Relaxed structures from a DFT study of the aqueous oxidation of the Si-H bond of Si(SiH3)F2-H (a cluster model of silicon) by HO2⁻; 3 further explicit waters, multistep oxidation

They can include metastable forms and fragments. Learned potentials proposed many of the starting structures.

The reactants' complex (2 F, 11 H, 5 O and 2 Si atoms, charge -1, singlet), relaxed in B3LYP-D4 in a continuum of water:
20
pbc="F F F"
F -1.974 1.521 -1.743
Si -0.747 0.511 -1.325
F -0.087 0.283 -2.808
Si -1.725 -1.475 -0.589
H 0.174 1.362 -0.565
O 2.076 -0.617 0.364
O 1.232 -1.077 -0.739
O 3.114 1.62 -0.527
O 0.572 0.13 2.333
O -1.774 1.074 1.33
H -3.2 -1.308 -0.493
H -1.207 -1.899 0.731
H -1.454 -2.552 -1.58
H 1.832 -1.05 -1.504
H 2.368 2.223 -0.656
H 2.693 0.769 -0.175
H 1.133 -0.191 1.54
H 0.431 -0.658 2.878
H -0.953 0.719 1.76
H -2.505 0.614 1.768

The products' complex (2 F, 11 H, 5 O and 2 Si atoms, charge -1, singlet), relaxed in B3LYP-D4 in a continuum of water:
20
pbc="F F F"
F 1.437 2.391 -0.258
Si 0.742 0.903 0.331
F 0.033 -0.59 0.91
Si 2.232 0.788 2.144
H -0.764 2.571 0.256
O -0.775 1.63 0.485
O -2.787 0.511 -1.168
O -1.091 -2.885 -0.023
O -0.968 -1.31 -2.363
O 1.078 0.129 -1.133
H 3.026 -0.475 2.097
H 3.211 1.908 2.229
H 1.49 0.765 3.438
H -2.143 0.917 -0.549
H -0.708 -2.078 0.384
H -1.987 -2.945 0.342
H -1.099 -2.005 -1.683
H -0.209 -0.796 -2.004
H 1.525 0.706 -1.77
H -2.241 -0.135 -1.667

An intermediate (2 F, 11 H, 5 O and 2 Si atoms, charge -1, singlet), relaxed in B3LYP-D4 in a continuum of water:
20
pbc="F F F"
F 1.072 3.363 -0.844
Si 1.115 1.637 -0.643
F 0.583 1.806 0.933
Si -0.499 1.504 -2.369
H 2.596 1.629 -0.716
O 2.012 -0.769 0.336
O 1.039 -0.161 -0.57
O -1.647 -1.96 2.122
O -0.96 -1.99 -0.508
O 0.593 -0.45 2.641
H -1.665 2.372 -2.033
H -1.038 0.154 -2.688
H 0.082 2.047 -3.631
H -0.263 -1.287 -0.569
H -0.23 -0.987 2.526
H -1.463 -2.028 1.15
H -1.651 -1.711 -1.128
H -1.57 -2.865 2.459
H 1.534 -0.742 1.21
H 0.358 0.439 2.322

An intermediate (2 F, 11 H, 5 O and 2 Si atoms, charge -1, singlet), relaxed in B3LYP-D4 in a continuum of water:
20
pbc="F F F"
F -1.465 -2.274 0.569
Si -0.377 -1.244 1.261
F -0.275 -2.163 2.687
Si -1.16 0.691 2.329
H 1.02 -1.49 0.856
O 0.373 0.879 -0.353
O -0.558 -0.237 -0.462
O -1.017 2.935 -1.217
O 0.486 -1.483 -2.541
O 2.536 0.043 -1.587
H -2.034 0.301 3.474
H -0.028 1.466 2.907
H -1.952 1.592 1.453
H -0.246 -0.758 -1.271
H -1.634 3.144 -0.501
H -0.493 2.143 -0.876
H 1.372 -1.091 -2.338
H 0.585 -2.437 -2.394
H 3.109 -0.41 -0.95
H 1.758 0.394 -1.045
